Relaxed structures: SrSnF6

In SrSnF6, a fraction x of the Sn atoms was replaced by Ge. Every composition used one cell of 24 atoms with 3 of these sites, and the atoms and the lattice relaxed.

SrSnF6 (Immm), relaxed in HSE06 (VASP):
{"group": "Immm", "cell": {"a": 6.205, "b": 6.209, "c": 8.779}, "sites": [["F", "4i", 0, 0, 0.2753], ["F", "8n", 0.2247, 0.2247, 0.5], ["Sn", "2c", 0, 0, 0.5], ["Sr", "2a", 0, 0, 0]]}

SrSnF6 (started in Immm), relaxed in PBEsol (VASP):
{"group": "Fm-3m", "cell": {"a": 8.751}, "sites": [["F", "24e", 0, 0, 0.2735], ["Sn", "4b", 0, 0, 0.5], ["Sr", "4a", 0, 0, 0]]}

SrSnF6 (Immm), relaxed in r2SCAN (VASP):
{"group": "Immm", "cell": {"a": 6.198, "b": 6.2, "c": 8.767}, "sites": [["F", "4i", 0, 0, 0.2746], ["F", "8n", 0.2254, 0.2254, 0.5], ["Sn", "2c", 0, 0, 0.5], ["Sr", "2a", 0, 0, 0]]}

Sr3Sn2GeF18 (Immm), relaxed in PBEsol (VASP):
{"group": "Immm", "cell": {"a": 6.102, "b": 8.65, "c": 18.325}, "sites": [["F", "4g", 0, 0.2889, 0], ["F", "8l", 0, 0.2718, 0.3317], ["F", "8m", 0.2109, 0.5, 0.0698], ["F", "8m", 0.2284, 0.5, 0.4072], ["F", "8m", 0.2292, 0.5, 0.2538], ["Ge", "2d", 0, 0.5, 0], ["Sn", "4j", 0, 0.5, 0.3301], ["Sr", "2a", 0, 0, 0], ["Sr", "4i", 0, 0, 0.3408]]}

Sr3Sn2GeF18 (Immm), relaxed in r2SCAN (VASP):
{"group": "Immm", "cell": {"a": 6.114, "b": 8.664, "c": 18.354}, "sites": [["F", "4g", 0, 0.29, 0], ["F", "8l", 0, 0.2729, 0.3314], ["F", "8m", 0.2096, 0.5, 0.0694], ["F", "8m", 0.2272, 0.5, 0.4067], ["F", "8m", 0.2283, 0.5, 0.254], ["Ge", "2d", 0, 0.5, 0], ["Sn", "4j", 0, 0.5, 0.3299], ["Sr", "2a", 0, 0, 0], ["Sr", "4i", 0, 0, 0.3409]]}

Sr3SnGe2F18 (Immm), relaxed in PBEsol (VASP):
{"group": "Immm", "cell": {"a": 6.022, "b": 8.542, "c": 18.082}, "sites": [["F", "4g", 0, 0.2704, 0], ["F", "8l", 0, 0.2869, 0.3348], ["F", "8m", 0.213, 0.5, 0.2649], ["F", "8m", 0.2134, 0.5, 0.4065], ["F", "8m", 0.231, 0.5, 0.0778], ["Ge", "4j", 0, 0.5, 0.336], ["Sn", "2d", 0, 0.5, 0], ["Sr", "2a", 0, 0, 0], ["Sr", "4i", 0, 0, 0.3263]]}

Sr3SnGe2F18 (Immm), relaxed in r2SCAN (VASP):
{"group": "Immm", "cell": {"a": 6.033, "b": 8.555, "c": 18.105}, "sites": [["F", "4g", 0, 0.2715, 0], ["F", "8l", 0, 0.288, 0.335], ["F", "8m", 0.2117, 0.5, 0.2653], ["F", "8m", 0.2122, 0.5, 0.4062], ["F", "8m", 0.23, 0.5, 0.0775], ["Ge", "4j", 0, 0.5, 0.3361], ["Sn", "2d", 0, 0.5, 0], ["Sr", "2a", 0, 0, 0], ["Sr", "4i", 0, 0, 0.3263]]}

SrGeF6 (Immm), relaxed in HSE06 (VASP):
{"group": "Immm", "cell": {"a": 5.955, "b": 5.967, "c": 8.431}, "sites": [["F", "4i", 0, 0, 0.2865], ["F", "8n", 0.2137, 0.2134, 0.5], ["Ge", "2c", 0, 0, 0.5], ["Sr", "2a", 0, 0, 0]]}

SrGeF6 (started in Immm), relaxed in PBEsol (VASP):
{"group": "Fm-3m", "cell": {"a": 8.407}, "sites": [["F", "24e", 0, 0, 0.2845], ["Ge", "4b", 0, 0, 0.5], ["Sr", "4a", 0, 0, 0]]}

SrGeF6 (Immm), relaxed in r2SCAN (VASP):
{"group": "Immm", "cell": {"a": 5.952, "b": 5.955, "c": 8.419}, "sites": [["F", "4i", 0, 0, 0.2857], ["F", "8n", 0.2144, 0.2142, 0.5], ["Ge", "2c", 0, 0, 0.5], ["Sr", "2a", 0, 0, 0]]}
